Relaxed structures: P63mc CdSe(10-10) on F-43m GaN(100)

2 cells of CdSe(10-10) on 6 of GaN(100), with [1-210] along [001]; the film is strained by +3.9% and −4.3% in the plane and −0.1% along its normal. The learned potential PET-MAD placed the film on the substrate, for up to three pairs of terminations. DFT then relaxed up to 6 Å on each side of the interface, with the rest of the substrate held and the rest of the film rigid, and the same atoms of each slab alone.

The strained slab of P63mc CdSe(10-10) alone (24 Cd and 24 Se atoms), relaxed in r2SCAN+rVV10:
48
Lattice="3.1795 3.1795 0 -9.5386 9.5386 0 0 0 33.6" pbc="T T F"
Se -2.753 5.748 6.664
Se -7.523 10.519 6.665
Cd -1.059 4.062 7.466
Cd -5.828 8.831 7.465
Cd -1.509 7.685 7.97
Cd -6.279 12.456 7.972
Se 1.356 4.824 8.085
Se -3.411 9.592 8.084
Cd 0.828 5.347 10.629
Se -1.037 7.208 10.57
Cd -3.94 10.115 10.628
Se -5.806 11.977 10.572
Se -0.21 3.205 11.772
Cd -3.118 6.108 11.798
Se -4.98 7.975 11.772
Cd -7.888 10.877 11.798
Cd -0.731 3.725 14.31
Se -2.597 5.587 14.337
Cd -5.501 8.495 14.31
Se -7.366 10.357 14.337
Se 1.379 4.795 15.517
Cd -1.529 7.697 15.543
Se -3.39 9.565 15.517
Cd -6.298 12.467 15.543
Cd 0.858 5.315 18.055
Se -1.007 7.177 18.082
Cd -3.911 10.084 18.055
Se -5.776 11.946 18.082
Se -0.21 3.205 19.262
Cd -3.118 6.108 19.288
Se -4.98 7.975 19.262
Cd -7.888 10.877 19.288
Cd -0.731 3.725 21.8
Se -2.597 5.587 21.827
Cd -5.501 8.495 21.8
Se -7.366 10.357 21.827
Se 1.349 4.825 23.028
Cd -1.557 7.728 22.97
Se -3.42 9.594 23.028
Cd -6.326 12.497 22.97
Se -1.029 7.207 25.518
Se -5.798 11.977 25.518
Cd 0.875 5.3 25.628
Cd -3.894 10.069 25.628
Cd 1.325 1.675 26.136
Cd -3.445 6.444 26.136
Se -0.368 3.363 26.936
Se -5.137 8.133 26.936

The interface (24 Cd, 54 Ga, 54 N and 24 Se atoms), relaxed in r2SCAN+rVV10:
156
Lattice="3.1795 3.1795 0 -9.5386 9.5386 0 0 0 56" pbc="T T F"
N -0.064 1.591 7.239
N -3.243 4.771 7.239
N -6.423 7.95 7.239
Ga 0.005 0.264 8.45
Ga -3.174 3.443 8.45
Ga -6.354 6.623 8.45
Ga 0.005 2.916 8.455
Ga -3.174 6.096 8.455
Ga -6.354 9.275 8.455
N -1.59 3.184 9.557
N 1.591 3.177 9.558
N -4.769 6.364 9.557
N -1.588 6.356 9.558
N -7.949 9.543 9.557
N -4.768 9.536 9.558
Ga -1.572 4.77 10.695
Ga 1.573 4.77 10.69
Ga -4.752 7.95 10.695
Ga -1.607 7.949 10.69
Ga -7.931 11.129 10.695
Ga -4.786 11.129 10.69
N 0 1.59 11.798
N -3.18 4.77 11.798
N 0.001 4.77 11.812
N -6.36 7.949 11.798
N -3.179 7.949 11.812
N -6.358 11.129 11.812
Ga 0 0 12.932
Ga -3.18 3.179 12.932
Ga 0 3.179 12.932
Ga -6.359 6.359 12.932
Ga -3.179 6.359 12.932
Ga -6.359 9.539 12.932
N -1.59 3.179 14.056
N 1.59 3.179 14.056
N -4.769 6.359 14.056
N -1.59 6.359 14.056
N -7.949 9.539 14.056
N -4.769 9.539 14.056
Ga -1.59 1.59 15.18
Ga 1.59 1.59 15.18
Ga -4.769 4.769 15.18
Ga -1.59 4.769 15.18
Ga -7.949 7.949 15.18
Ga -4.769 7.949 15.18
N 0 1.59 16.304
N -3.179 4.769 16.304
N 0 4.769 16.304
N -6.359 7.949 16.304
N -3.179 7.949 16.304
N -6.359 11.128 16.304
Ga 0 0 17.428
Ga -3.179 3.179 17.428
Ga 0 3.179 17.428
Ga -6.359 6.359 17.428
Ga -3.179 6.359 17.428
Ga -6.359 9.539 17.428
N -1.59 3.179 18.552
N 1.59 3.179 18.552
N -4.769 6.359 18.552
N -1.59 6.359 18.552
N -7.949 9.539 18.552
N -4.769 9.539 18.552
Ga -1.59 1.59 19.677
Ga 1.59 1.59 19.677
Ga -4.769 4.769 19.677
Ga -1.59 4.769 19.677
Ga -7.949 7.949 19.677
Ga -4.769 7.949 19.677
N 0 1.59 20.801
N -3.179 4.769 20.801
N 0 4.769 20.801
N -6.359 7.949 20.801
N -3.179 7.949 20.801
N -6.359 11.128 20.801
Ga -0.015 3.174 21.907
Ga -6.343 6.361 21.933
Ga -3.186 6.365 21.925
Ga -0.022 6.359 21.903
Ga -9.527 9.536 21.921
Ga -6.342 9.538 21.931
N -1.619 3.17 23.006
N 1.579 3.178 23.012
N -1.595 6.359 23.038
N -7.936 9.529 23.046
N -4.757 6.372 23.068
N -4.747 9.541 23.058
Ga 1.593 1.601 24.132
Ga -1.633 4.746 24.125
Ga 1.521 4.764 24.118
Ga -4.745 4.768 24.175
Ga -7.901 7.941 24.193
Ga -4.731 7.971 24.214
N -0.057 1.62 25.185
N -3.15 4.721 25.305
N -0.071 4.72 25.261
N -3.128 7.946 25.315
N -6.312 7.977 25.346
N -6.359 11.139 25.254
Ga -9.414 9.571 26.278
Ga -0.188 3.123 26.356
Ga -0.212 6.283 26.43
Ga -6.112 6.357 26.445
Ga -3.029 6.327 26.455
Ga -6.494 9.595 26.491
N -8.054 9.963 27.411
N -1.722 2.763 27.568
N -4.579 6.25 27.585
Se 1.439 4.051 28.05
Se -4.621 9.722 28.11
Cd -1.356 7.462 28.584
Cd -8.531 9.081 29.304
Cd -4.897 7.462 29.444
Cd -0.926 3.599 29.596
Se -2.512 5.627 30.101
Se -6.742 10.479 30.523
Se -0.448 3.126 32.218
Se -5.143 7.782 32.161
Cd -3.287 6.026 32.614
Cd -8.145 10.837 32.6
Cd 0.778 5.142 33.64
Se -1.084 7.009 33.614
Cd -3.992 9.911 33.64
Se -5.853 11.778 33.614
Se 1.299 4.622 36.179
Cd -1.605 7.529 36.153
Se -3.47 9.391 36.179
Cd -6.374 12.298 36.153
Cd -0.812 3.552 37.385
Se -2.674 5.42 37.359
Cd -5.581 8.322 37.385
Se -7.443 10.189 37.359
Se -0.29 3.032 39.924
Cd -3.194 5.939 39.897
Se -5.06 7.801 39.924
Cd -7.964 10.709 39.897
Cd 0.778 5.142 41.13
Se -1.084 7.009 41.104
Cd -3.992 9.912 41.13
Se -5.853 11.778 41.104
Cd -1.605 7.529 43.642
Cd -6.374 12.298 43.642
Se 1.299 4.622 43.669
Se -3.47 9.391 43.669
Cd -0.841 3.583 44.812
Cd -5.61 8.352 44.812
Se -2.704 5.449 44.87
Se -7.473 10.219 44.87
Se -0.312 3.062 47.36
Se -5.082 7.832 47.36
Cd -3.178 5.924 47.47
Cd -7.947 10.694 47.47
Cd 0.451 5.479 47.978
Cd -4.318 10.248 47.978
Se -1.241 7.167 48.778
Se -6.011 11.936 48.778
